Relaxed structures: In0.5Ga0.5P/AlP on GaAs(001)

Each layer is strained to the substrate's lattice, and an alloy is one quasirandom cell.

A superlattice of the two layers (Al24Ga12In12P48), relaxed in r2SCAN:
96
Lattice="7.9917 0 0 0 7.9917 0 0 0 32.7895" pbc="T T T"
Ga 4.008 4.011 0.652
Ga 7.972 4.014 0.653
Ga 4.014 7.971 0.673
In 7.971 7.978 0.711
P 1.997 3.999 1.926
P 5.986 4.076 2.004
P 2.118 0.003 2.054
P 5.871 7.9 2.133
In 2.045 2.044 3.521
In 5.955 2.033 3.519
Ga 5.949 5.947 3.474
In 2.033 5.954 3.518
P 7.869 5.989 4.848
P 0.004 1.992 4.984
P 4.113 5.883 4.975
P 4.002 2.11 5.111
In 7.955 4.033 6.447
Ga 4.04 4.039 6.456
In 7.946 7.944 6.451
In 4.034 7.954 6.454
P 2.108 4.107 7.812
P 5.889 4.002 7.93
P 1.995 7.879 7.932
P 5.989 0.005 8.05
In 2.035 2.035 9.283
Ga 5.952 2.04 9.303
Ga 2.039 5.953 9.275
Ga 5.961 5.962 9.288
P 0.003 5.881 10.533
P 7.884 2.118 10.645
P 4.002 5.988 10.655
P 4.102 2 10.768
Ga 4.029 4.032 12.029
Ga 7.953 4.04 12.007
Ga 4.039 7.952 12.029
In 7.959 7.958 11.982
P 2.092 0 13.343
P 1.991 4.003 13.268
P 5.995 4.112 13.395
P 5.911 7.878 13.47
In 2.015 2.022 14.834
In 5.979 2.017 14.838
In 2.013 5.976 14.842
Ga 5.977 5.976 14.872
P 4.085 5.976 16.312
P 7.901 5.991 16.279
P 0.001 2 16.36
P 3.996 2.011 16.395
Al 7.974 4.012 17.623
Al 4.013 7.974 17.629
Al 7.974 7.975 17.617
Al 4.013 4.012 17.655
P 1.99 4.016 18.934
P 1.994 7.97 18.922
P 6.002 3.999 18.971
P 5.997 7.988 18.959
Al 1.995 1.996 20.233
Al 5.997 1.996 20.27
Al 1.995 5.995 20.267
Al 5.997 5.995 20.278
P 0.009 1.996 21.572
P 3.987 1.997 21.568
P 0.003 5.995 21.588
P 3.993 5.994 21.583
Al 0.003 0.003 22.893
Al 3.993 0.002 22.892
Al 0.003 3.993 22.894
Al 3.993 3.993 22.892
P 1.996 0 24.208
P 5.995 0.002 24.204
P 1.998 3.995 24.213
P 5.994 3.994 24.208
Al 1.996 1.995 25.523
Al 5.996 1.995 25.523
Al 1.996 5.997 25.524
Al 5.996 5.996 25.523
P 0.001 1.996 26.843
P 3.995 1.989 26.83
P 0.002 5.996 26.847
P 3.994 6.002 26.835
Al 3.993 3.993 28.128
Al 0.002 0.003 28.166
Al 3.993 0.003 28.163
Al 0.003 3.993 28.159
P 5.976 3.993 29.446
P 1.998 0.008 29.493
P 5.993 0.003 29.479
P 2.017 3.987 29.46
Al 2.014 2.013 30.811
Al 5.98 2.013 30.78
Al 2.012 5.979 30.776
Al 5.98 5.979 30.768
P 7.988 5.91 32.034
P 4.016 1.992 32.138
P 7.974 2.084 32.069
P 3.999 5.996 32.103
